Relaxed structures from a DFT study of gaseous RuH(PF3)4; name: hydridotetrakis(trifluorophosphine)ruthenium

They can include metastable forms and fragments. An ion may have rearranged or come apart. Learned potentials proposed many of the starting structures.

The neutral form of RuH(PF3)4 (12 F, 1 H, 4 P and 1 Ru atoms, doublet), relaxed in ωB97X-D3(BJ):
18
pbc="F F F"
Ru -0.06 0.46 -0.16
H -0.369 0.978 -1.685
F 2.502 0.27 -2.126
P 1.981 0.984 -0.843
F 2.271 2.455 -1.266
F 3.233 0.756 0.061
F -3.084 -0.059 -1.173
P -2.261 0.69 -0.083
F -3.09 0.246 1.163
F -2.872 2.112 -0.269
F 1.671 -0.7 2.369
P 0.361 0.056 1.984
F 0.497 1.251 2.981
F -0.644 -0.807 2.811
F -1.053 -2.62 -0.132
P -0.039 -1.62 -0.781
F 1.258 -2.47 -0.577
F -0.304 -1.984 -2.274

The cation of RuH(PF3)4 (12 F, 1 H, 4 P and 1 Ru atoms, charge +1, singlet), relaxed in ωB97X-D3(BJ):
18
pbc="F F F"
Ru -0.173 -0.118 0.222
H 0.699 0.495 -0.892
F 2.607 -1.739 -0.149
P 1.082 -1.955 -0.183
F 0.927 -2.599 -1.576
F 0.932 -3.185 0.731
F -0.236 3.107 0.689
P -1.126 1.934 0.231
F -2.391 2.173 1.076
F -1.58 2.456 -1.146
F -1.12 -0.586 -2.855
P -1.614 -0.768 -1.414
F -2.04 -2.251 -1.419
F -2.994 -0.082 -1.479
F 0.904 1.473 2.881
P 1.396 0.61 1.702
F 2.216 -0.454 2.46
F 2.51 1.492 1.122

The anion of RuH(PF3)4 (12 F, 1 H, 4 P and 1 Ru atoms, charge -1, singlet), relaxed in ωB97X-D3(BJ):
18
pbc="F F F"
Ru 0 0.081 -0.235
H 0.014 0.613 -1.792
F 3.094 0.719 -1.126
P 1.881 1.137 -0.184
F 1.975 2.678 -0.561
F 2.758 1.253 1.139
F -3.022 0.934 -1.18
P -1.817 1.244 -0.189
F -2.722 1.365 1.114
F -1.814 2.802 -0.509
F -1.2 -1.517 2.37
P -0.018 -0.62 1.823
F 1.145 -1.532 2.386
F -0.019 0.397 3.035
F 0.013 -3.212 -0.422
P -0.05 -1.838 -1.222
F 1.051 -2.238 -2.297
F -1.269 -2.268 -2.15
